Relaxed structures from a DFT study of these cases:
- an inhibitor layer of aniline (bound by aniline + OH* → C6H6N* + H2O) on hydroxylated hexagonal La2O3(0001), with 10.0 OH per nm²
- a full inhibitor layer of aniline (bound by aniline + OH* → C6H6N* + H2O) on hydroxylated hexagonal La2O3(0001), with 10.0 OH per nm²

They can include metastable forms and reference structures, such as a clean host or a free molecule. Learned potentials proposed many of the starting structures, and made any amorphous part.

A slab (H12La36O60), relaxed in r2SCAN+rVV10 with the first 45 atoms held:
108
Lattice="11.7859 0 0 -5.893 10.2069 0 0 0 32.5" pbc="T T F"
O 1.963 1.134 6
O 5.891 1.134 6
O 9.82 1.134 6
O -0.001 4.536 6
O 3.927 4.536 6
O 7.856 4.536 6
O -1.966 7.938 6
O 1.963 7.938 6
O 5.891 7.938 6
La -0.001 2.267 6.603
La 3.928 2.267 6.603
La 7.856 2.267 6.603
La -1.965 5.67 6.603
La 1.963 5.67 6.603
La 5.892 5.67 6.603
La -3.93 9.072 6.603
La -0.001 9.072 6.603
La 3.928 9.072 6.603
O 3.926 0 8.106
O 7.855 0 8.106
O 11.784 0 8.106
O 1.962 3.402 8.106
O 5.891 3.402 8.106
O 9.82 3.402 8.106
O -0.002 6.805 8.106
O 3.926 6.805 8.106
O 7.855 6.805 8.106
La 1.96 1.131 9.585
La 5.888 1.131 9.585
La 9.817 1.131 9.585
La -0.005 4.533 9.585
La 3.924 4.533 9.585
La 7.853 4.533 9.585
La -1.969 7.936 9.585
La 1.96 7.936 9.585
La 5.888 7.936 9.585
O -0.004 2.265 10.241
O 3.924 2.265 10.241
O 7.853 2.265 10.241
O -1.968 5.668 10.241
O 1.96 5.668 10.241
O 5.889 5.668 10.241
O -3.933 9.07 10.241
O -0.004 9.07 10.241
O 3.924 9.07 10.241
O 5.88 1.049 12.011
O 1.891 1.157 12.039
O 9.891 1.181 12.046
O 5.884 7.936 11.963
O 3.972 4.569 12.111
O 7.779 4.573 12.08
O -1.912 7.879 12.121
O 1.944 7.906 12.13
O -0.003 4.561 12.257
La 3.905 2.211 12.677
La 7.851 2.221 12.686
La 5.888 5.784 12.736
La -3.959 9.072 12.746
La 0.002 9.073 12.662
La 3.987 9.114 12.747
La 0.001 2.249 12.798
La -2.067 5.633 12.752
La 2.04 5.644 12.75
O 5.842 2.775 14.212
O 6.049 9.864 14.25
O 2.472 3.171 14.324
O 9.171 3.263 14.347
O -4.041 7.133 14.304
O 4.045 7.299 14.324
O 3.636 0.129 14.409
O 8.144 0.253 14.394
H 5.877 3.65 14.676
O 0.05 8.667 14.995
O 1.742 5.796 15.138
O -1.662 5.854 15.124
O 5.842 5.189 15.232
O -0.109 2.353 15.338
La 1.915 1.272 15.693
La 5.901 7.826 15.745
La 5.894 0.775 15.766
La 8.061 4.73 15.816
La 9.614 1.423 15.866
La 3.684 4.563 15.858
La -1.991 8.013 15.92
La 2.111 7.988 15.896
La -0.001 4.622 16.158
O 4.144 2.234 16.711
O 7.39 2.513 16.733
O 4.348 9.448 16.789
O -4.078 9.392 16.898
O 3.902 6.592 17.231
O 7.93 6.663 17.323
O 0.081 6.873 17.281
O 1.851 3.546 17.4
O -1.909 3.628 17.39
O 1.689 9.92 17.393
H 3.845 9.39 17.611
O -1.117 9.65 17.562
H 7.497 2.244 17.651
H 3.971 2.251 17.656
H -4.076 8.895 17.721
H 0.958 9.769 18.009
H -1.863 10.081 17.988
H -0.031 7.345 18.111
H 3.889 6.701 18.186
H 9.634 3.616 18.319
H 7.979 6.554 18.277
H 1.89 3.512 18.359

A slab (C18H27La36N3O57), relaxed in r2SCAN+rVV10 with the first 45 atoms held:
141
Lattice="11.7859 0 0 -5.893 10.2069 0 0 0 32.5" pbc="T T F"
O 1.963 1.134 6
O 5.891 1.134 6
O 9.82 1.134 6
O -0.001 4.536 6
O 3.927 4.536 6
O 7.856 4.536 6
O -1.966 7.938 6
O 1.963 7.938 6
O 5.891 7.938 6
La -0.001 2.267 6.603
La 3.928 2.267 6.603
La 7.856 2.267 6.603
La -1.965 5.67 6.603
La 1.963 5.67 6.603
La 5.892 5.67 6.603
La -3.93 9.072 6.603
La -0.001 9.072 6.603
La 3.928 9.072 6.603
O 3.926 0 8.106
O 7.855 0 8.106
O 11.784 0 8.106
O 1.962 3.402 8.106
O 5.891 3.402 8.106
O 9.82 3.402 8.106
O -0.002 6.805 8.106
O 3.926 6.805 8.106
O 7.855 6.805 8.106
La 1.96 1.131 9.585
La 5.888 1.131 9.585
La 9.817 1.131 9.585
La -0.005 4.533 9.585
La 3.924 4.533 9.585
La 7.853 4.533 9.585
La -1.969 7.936 9.585
La 1.96 7.936 9.585
La 5.888 7.936 9.585
O -0.004 2.265 10.241
O 3.924 2.265 10.241
O 7.853 2.265 10.241
O -1.968 5.668 10.241
O 1.96 5.668 10.241
O 5.889 5.668 10.241
O -3.933 9.07 10.241
O -0.004 9.07 10.241
O 3.924 9.07 10.241
O 1.882 1.15 12.029
O 5.877 1.069 12.026
O 5.891 7.913 11.951
O 9.889 1.168 12.05
O 3.966 4.568 12.097
O 7.79 4.561 12.08
O -1.9 7.887 12.109
O 1.928 7.939 12.119
O 0.002 4.546 12.265
La 3.879 2.225 12.673
La 7.869 2.223 12.706
La -2.055 5.634 12.746
La 2.043 5.674 12.733
La 5.886 5.754 12.72
La -3.953 9.06 12.72
La -0.009 9.099 12.673
La 3.991 9.099 12.728
La 0.004 2.238 12.829
O 5.813 2.874 14.186
O 4.045 7.168 14.196
O 6.037 9.815 14.18
O 3.651 0.193 14.345
O 2.403 3.184 14.326
O 9.276 3.265 14.334
O -4 7.108 14.301
O 8.087 0.31 14.453
H 5.906 3.701 14.724
O 0.022 8.784 15.048
O -1.599 5.874 15.088
O 1.72 5.875 15.091
O 5.898 5.241 15.348
O -0.028 2.24 15.426
La 5.852 7.795 15.631
La 5.834 0.875 15.749
La 1.985 1.169 15.713
La 3.682 4.639 15.769
La 8.14 4.751 15.821
La 9.629 1.447 15.933
La -1.977 8.003 15.95
La 2.05 8.032 15.929
La 0.042 4.577 16.058
O 4.242 9.36 16.598
O 4.047 2.387 16.651
O 7.409 2.514 16.654
O -4.158 9.131 16.749
O 3.784 6.623 17.186
O 0.049 6.905 17.224
O -1.84 3.612 17.288
O -1.355 9.876 17.422
H 3.967 9.141 17.495
H 4.027 2.307 17.615
H 7.376 2.493 17.623
H -4.121 9.047 17.709
N -3.133 6.336 17.778
N 1.845 4.19 17.864
N 1.639 9.675 17.921
H 0.423 1.972 18.05
H 6.021 6.351 18.003
H 0.632 9.512 18.024
H -2.166 6.166 18.061
H 3.871 6.769 18.131
H 9.665 3.576 18.21
H 2.308 5.032 18.205
H 0.147 7.067 18.167
H -1.852 10.143 18.203
C 1.333 1.961 18.65
C 2.11 3.148 18.705
C 7.871 0.464 18.801
C 6.538 6.819 18.839
H 10.019 0.092 18.867
C -3.835 6.791 18.864
C 9.215 0.762 19.152
H 5.846 1.105 19.194
C 1.639 0.851 19.433
C 6.893 1.323 19.383
H -4.897 10.181 19.4
C 3.187 3.147 19.628
H 3.791 4.047 19.722
C 9.546 1.862 19.939
H 4.713 7.323 19.864
C 5.8 7.318 19.905
C -3.219 7.259 20.048
C 7.236 2.429 20.142
H -2.135 7.238 20.113
H 10.591 2.033 20.181
C 2.73 0.864 20.296
C 3.484 2.034 20.397
C 8.573 2.733 20.414
H 6.451 3.073 20.527
H -2.933 10.206 20.902
H 8.836 3.598 21.01
H 4.317 2.074 21.09
C -3.967 7.73 21.115
C 6.428 7.786 21.054
H 5.849 8.169 21.885
H -3.457 8.064 22.012
